Relaxed structures from a DFT study of interstitial O at the Σ5 (310)[001] symmetric tilt grain boundary in fluorite CoSi2

They can include metastable forms and reference structures, such as a clean host or a free molecule. Learned potentials proposed many of the starting structures, and made any amorphous part.

A slab (Co58OSi116, net moment 1.7 μB), relaxed in r2SCAN with the first 30 atoms held:
175
Lattice="10.6311 0 0 0 8.4046 0 0 0 37.41" pbc="T T F"
Co 8.067 4.074 16.045
Si 1.344 8.139 16.164
Si 9.346 8.125 16.172
Si 1.404 2.187 16.713
Si 9.239 2.201 16.705
Co 5.44 6.574 16.734
Si 6.723 2.365 16.77
Si 3.931 2.54 16.78
Co 0.066 6.302 16.896
Co 10.599 3.744 17.556
Si 6.369 4.648 17.812
Co 4.032 4.795 17.834
Si 8.862 5.316 17.937
Co 2.718 0.79 18.036
Si 1.79 5.16 17.973
Si 3.649 7.077 18.015
Si 7.239 7.159 17.986
Co 8.003 0.861 18.071
Si 0.05 6.97 18.975
Si 9.291 2.719 19.149
Si 6.713 2.516 19.182
Si 1.285 2.681 19.154
Si 3.923 2.696 19.159
Co 5.461 6.512 19.225
Co 7.825 4.416 19.842
Si 6.624 0.042 19.986
Si 4.031 0.055 19.976
Si 9.226 0.244 19.969
Si 1.411 0.268 19.961
Co 2.617 4.339 19.97
Si 0.139 2.294 6.495
O 0.127 0.443 6.7
Co 5.261 1.572 6.784
Si 9.423 5.784 6.81
Si 4.059 5.499 6.856
Si 1.22 5.723 6.878
Co 2.598 4.029 7.473
Co 7.996 4.143 7.553
Si 1.433 8.019 7.607
Si 9.357 8.04 7.59
Si 3.943 8.339 7.565
Si 6.567 8.383 7.624
Co 5.276 6.627 8.264
Si 3.978 2.427 8.408
Si 6.643 2.463 8.36
Si 9.295 2.534 8.443
Si 1.346 2.466 8.573
Co 0.054 6.573 8.686
Co 8.08 0.73 9.103
Co 2.595 0.721 9.227
Si 3.987 4.899 9.25
Si 6.635 4.96 9.174
Si 1.412 4.875 9.286
Si 9.234 4.937 9.265
Si 4.007 7.448 10.04
Si 6.649 7.461 10.003
Co 5.318 3.246 10.092
Co 10.614 3.31 10.171
Si 1.38 7.47 10.208
Si 9.277 7.473 10.171
Si 3.985 1.556 10.906
Si 6.682 1.562 10.862
Si 9.307 1.571 10.925
Co 2.729 5.765 10.946
Co 7.906 5.793 10.938
Si 1.31 1.572 10.972
Co 5.339 8.283 11.72
Si 1.386 4.091 11.808
Si 4.017 4.065 11.803
Si 6.616 4.091 11.773
Si 9.228 4.104 11.784
Co 0 8.297 11.824
Co 2.679 2.372 12.612
Co 7.951 2.392 12.6
Si 1.362 6.598 12.645
Si 9.279 6.606 12.629
Si 4.011 6.614 12.666
Si 6.642 6.614 12.665
Si 9.273 0.727 13.441
Co 10.611 4.904 13.417
Si 1.374 0.691 13.472
Si 4.028 0.719 13.462
Si 6.624 0.729 13.454
Co 5.313 4.913 13.518
Si 1.28 3.176 14.252
Si 9.315 3.197 14.273
Si 3.933 3.256 14.298
Si 6.682 3.257 14.298
Co 2.687 7.457 14.372
Co 8.006 7.486 14.352
Si 6.727 5.722 15.093
Si 9.317 5.748 15.111
Si 1.326 5.765 15.059
Co 10.622 1.396 15.154
Co 5.312 1.634 15.221
Si 3.956 5.67 15.247
Si 6.647 8.332 15.947
Co 2.459 4.047 15.963
Si 4.027 8.334 15.983
Co 5.304 1.787 20.725
Co 10.595 1.866 20.807
Si 1.344 6.004 20.832
Si 9.252 6.011 20.798
Si 3.96 5.982 20.881
Si 6.673 6.018 21.014
Si 9.229 3.546 21.624
Co 2.646 7.728 21.644
Si 1.321 3.53 21.664
Si 3.979 3.489 21.664
Si 6.601 3.497 21.658
Co 7.99 7.737 21.681
Si 1.309 1.005 22.491
Si 3.985 0.998 22.503
Si 6.614 0.993 22.51
Si 9.291 1.024 22.508
Co 10.588 5.203 22.468
Co 5.29 5.163 22.565
Co 2.651 2.677 23.327
Co 7.937 2.69 23.322
Si 1.319 6.87 23.339
Si 3.961 6.874 23.354
Si 6.623 6.886 23.379
Si 9.28 6.878 23.367
Co 5.294 0.155 24.202
Co 10.617 0.16 24.159
Si 3.959 4.335 24.221
Si 6.621 4.341 24.232
Si 1.303 4.363 24.171
Si 9.282 4.357 24.179
Si 1.31 1.843 24.989
Si 9.273 1.843 25.01
Si 3.982 1.857 25.026
Si 6.615 1.855 25.036
Co 7.934 6.032 25.048
Co 2.648 6.025 25.055
Si 1.357 7.763 25.808
Si 9.239 7.757 25.817
Co 5.294 3.548 25.937
Co 10.623 3.508 25.879
Si 3.974 7.72 25.892
Si 6.587 7.699 25.916
Co 2.644 1.033 26.689
Co 7.926 0.999 26.707
Si 1.308 5.205 26.722
Si 9.295 5.205 26.677
Si 3.903 5.183 26.777
Si 6.67 5.194 26.771
Co 10.626 6.972 27.404
Si 9.303 2.639 27.535
Si 1.286 2.66 27.563
Si 3.955 2.695 27.564
Si 6.651 2.716 27.611
Co 5.243 6.834 27.667
Si 1.266 0.211 28.345
Si 6.637 0.119 28.397
Si 3.933 0.202 28.386
Si 9.239 0.173 28.419
Co 8.121 4.363 28.448
Co 2.523 4.35 28.567
Si 9.394 6.152 29.03
Si 1.23 6.143 29.167
Co 5.305 1.802 29.27
Co 10.579 1.845 29.299
Si 6.543 5.895 29.251
Si 3.791 6.162 29.255
Si 4.199 3.628 29.944
Co 10.583 4.326 30.047
Co 2.517 7.828 30.049
Si 8.76 2.903 30.14
Co 7.923 7.54 30.075
Si 1.773 2.87 30.152
Co 6.561 3.64 30.224
Si 6.992 1.158 30.643
Si 3.638 1.241 30.692
Si 8.255 5.233 30.915
